Relaxed point defects in Ga4GeSb2Se (I-42m)

Each is one defect in a periodic cell, named by the atoms that it adds and removes. Nearby atoms may have rearranged, and its site needn't be the most stable one. Unless it was free, the lattice is the bulk crystal's, which may come from another functional.

One Ga vacancy (Ga31Ge8Sb16Se8), relaxed in r2SCAN+rVV10:
63
Lattice="-11.8423 0 0 0 -11.8423 0 17.7635 17.7635 11.854" pbc="T T T"
Se -8.879 -2.945 0.015
Ge -0.104 0.146 0.225
Ga -7.33 -7.371 1.295
Ga -1.281 -7.499 1.386
Ga -4.439 -4.526 1.388
Ga 1.401 -4.505 1.389
Ga -7.389 -1.35 1.421
Ga -4.523 1.404 1.402
Ga -1.484 -1.454 1.494
Sb 0.191 2.385 2.519
Sb 2.778 0.151 2.831
Sb -2.862 -5.999 2.927
Sb 2.956 -5.984 2.894
Sb -5.946 -2.988 2.939
Sb -5.945 2.957 2.944
Sb 0.02 -2.974 3.002
Sb -3.041 -0.029 3.022
Ga 1.608 4.071 4.263
Ga -1.461 1.539 4.417
Ga -1.506 -4.447 4.543
Ga 4.37 -4.448 4.501
Ga 1.634 -1.511 4.479
Ga 4.375 1.432 4.469
Ga -4.355 4.352 4.478
Ga -4.425 -1.603 4.566
Se 0.052 5.814 5.843
Ge 2.996 -2.988 5.896
Se 0.021 -0.029 5.9
Ge 2.999 2.871 5.893
Ge -2.881 2.968 5.861
Se 5.946 5.892 5.904
Ge -2.951 8.831 5.921
Se 5.94 -0.009 5.954
Ga 1.536 1.506 7.302
Ga 7.529 1.604 7.326
Ga 4.383 4.369 7.299
Ga 10.328 4.398 7.303
Ga 1.555 7.419 7.26
Ga 7.47 7.435 7.346
Ga 4.407 10.272 7.319
Ga 10.317 10.29 7.288
Sb 11.88 8.87 8.828
Sb 11.87 2.968 8.87
Sb 2.998 5.922 8.893
Sb 8.919 5.934 8.922
Sb 5.965 8.892 8.915
Sb 3.001 11.846 8.871
Sb 8.919 11.853 8.857
Sb 5.972 3.058 8.951
Ga 13.267 10.437 10.403
Ga 4.566 13.248 10.441
Ga 10.447 13.277 10.439
Ga 13.271 4.512 10.456
Ga 4.489 7.412 10.491
Ga 10.436 7.431 10.459
Ga 7.466 10.401 10.469
Ga 7.369 4.665 10.626
Ge 11.826 5.934 11.834
Se 8.928 8.886 11.839
Se 14.768 8.897 11.84
Ge 5.968 11.792 11.834
Ge 11.879 11.858 11.834
Se 14.836 14.797 11.842

One Se vacancy (Ga32Ge8Sb16Se7), relaxed in r2SCAN+rVV10:
63
Lattice="-11.8423 0 0 0 -11.8423 0 17.7635 17.7635 11.854" pbc="T T T"
Se -8.911 -8.89 0.009
Se -2.988 -2.963 0.014
Ge -0.022 0.018 0.012
Ge 0.007 -6.003 0.058
Ga -7.339 -1.386 1.325
Ga -7.366 -7.352 1.39
Ga -4.523 -4.529 1.393
Ga 1.417 -4.517 1.399
Ga -1.468 -1.375 1.413
Ga -4.489 1.435 1.412
Ga -1.405 -7.448 1.506
Ga 1.336 1.449 1.459
Sb -5.987 -2.982 2.909
Sb -0.055 -2.982 2.936
Sb 2.977 0.034 2.938
Sb 2.917 -5.969 2.971
Sb -2.963 -5.927 2.968
Sb -2.971 0.03 3.02
Sb -5.939 2.958 2.963
Sb -0.153 2.747 3.192
Ga 1.785 -1.802 4.295
Ga 4.395 -4.458 4.519
Ga -4.42 -1.597 4.456
Ga -4.343 4.326 4.515
Ga 1.454 4.333 4.508
Ga -1.584 -4.371 4.559
Ga 4.402 1.524 4.559
Ga -1.484 1.069 4.997
Ge -2.949 -2.875 5.933
Se 5.928 0.001 5.927
Ge -2.948 2.877 5.918
Ge 3.008 3.036 5.892
Se -0.023 5.922 5.927
Se 5.986 5.921 5.928
Ge 3.008 8.809 5.96
Ga -1.488 -1.068 6.863
Ga 10.257 4.372 7.296
Ga 4.394 4.459 7.336
Ga 1.454 7.511 7.342
Ga 7.5 7.52 7.34
Ga 4.401 10.322 7.294
Ga 7.423 1.602 7.398
Ga 1.79 1.811 7.564
Sb 11.691 9.097 8.663
Sb 8.869 11.817 8.837
Sb 5.855 2.984 8.947
Sb 11.788 2.986 8.92
Sb 8.879 5.93 8.887
Sb 2.915 5.972 8.882
Sb 5.902 8.887 8.89
Sb 2.978 11.812 8.917
Ga 10.438 7.45 10.349
Ga 7.352 10.409 10.443
Ga 13.18 10.396 10.394
Ga 10.375 13.221 10.442
Ga 7.319 4.531 10.462
Ga 13.259 4.523 10.458
Ga 4.476 7.353 10.463
Ga 4.505 13.23 10.533
Ge 11.847 6.005 11.799
Se 14.774 8.891 11.844
Ge 11.821 11.826 11.842
Se 8.854 14.809 11.841
